Relaxed structures from a DFT study of AlCl3 adsorbed on bare MgO(100)

They can include metastable forms and reference structures, such as a clean host or a free molecule. Learned potentials proposed many of the starting structures, and made any amorphous part.

A slab (AlCl3Mg48O48), relaxed in r2SCAN+rVV10 with the first 32 atoms held:
100
Lattice="11.8655 0 0 0 11.8655 0 0 0 25" pbc="T T F"
O 1.464 1.476 5
O 4.431 1.476 5
O 7.397 1.476 5
O 10.364 1.476 5
Mg 2.948 2.96 5.04
Mg 5.915 2.96 5.04
Mg 8.881 2.96 5.04
Mg 11.847 2.96 5.04
O 1.464 4.442 5
O 4.431 4.442 5
O 7.397 4.442 5
O 10.364 4.442 5
Mg 2.948 5.926 5.04
Mg 5.915 5.926 5.04
Mg 8.881 5.926 5.04
Mg 11.847 5.926 5.04
O 1.464 7.408 5
O 4.431 7.408 5
O 7.397 7.408 5
O 10.364 7.408 5
Mg 2.948 8.892 5.04
Mg 5.915 8.892 5.04
Mg 8.881 8.892 5.04
Mg 11.847 8.892 5.04
O 1.464 10.375 5
O 4.431 10.375 5
O 7.397 10.375 5
O 10.364 10.375 5
Mg 2.948 11.859 5.04
Mg 5.915 11.859 5.04
Mg 8.881 11.859 5.04
Mg 11.847 11.859 5.04
O 11.824 0.017 7.149
Mg 1.468 1.476 7.126
Mg 4.434 1.476 7.116
Mg 7.401 1.476 7.144
Mg 10.355 1.476 7.052
O 11.824 2.935 7.149
O 2.945 2.962 7.114
O 5.916 2.959 7.116
Mg 1.471 4.449 7.119
Mg 4.432 4.445 7.119
Mg 7.391 4.449 7.12
Mg 10.363 4.443 7.135
O 2.948 5.926 7.116
O 5.91 5.929 7.111
O 8.881 5.924 7.115
O 11.851 5.923 7.114
Mg 1.467 7.409 7.119
Mg 4.431 7.409 7.116
Mg 7.395 7.409 7.119
Mg 10.364 7.409 7.116
O 2.948 8.891 7.116
O 5.91 8.888 7.111
O 8.881 8.893 7.114
O 11.851 8.894 7.114
Mg 1.471 10.369 7.119
Mg 4.432 10.373 7.119
Mg 7.391 10.369 7.12
Mg 10.363 10.375 7.135
O 2.945 11.855 7.114
O 5.916 11.858 7.116
O 8.903 0.013 7.157
O 8.903 2.939 7.157
O 1.461 1.476 9.197
O 4.429 1.476 9.23
O 7.4 1.476 9.226
Mg 0.05 3.015 9.235
Mg 2.96 2.958 9.202
Mg 5.904 2.961 9.207
O 4.428 4.442 9.232
O 10.381 4.44 9.208
O 1.48 4.453 9.232
O 7.371 4.472 9.205
Mg 2.953 5.929 9.203
Mg 5.91 5.931 9.198
Mg 8.879 5.938 9.205
Mg 11.848 5.936 9.201
O 1.465 7.409 9.233
O 4.43 7.409 9.233
O 7.398 7.409 9.23
O 10.364 7.409 9.23
Mg 2.953 8.889 9.203
Mg 5.91 8.887 9.198
Mg 8.879 8.879 9.204
Mg 11.848 8.882 9.201
O 7.371 10.346 9.205
O 1.48 10.364 9.232
O 4.428 10.376 9.232
O 10.381 10.377 9.208
Mg 0.05 11.803 9.235
Mg 2.96 11.859 9.202
Mg 5.904 11.856 9.207
Mg 8.801 3.05 9.285
Mg 8.801 11.768 9.285
O 10.368 1.476 9.674
Al 10.168 1.477 11.439
Cl 8.992 3.208 11.946
Cl 8.992 11.612 11.947
Cl 0.234 1.477 12.321
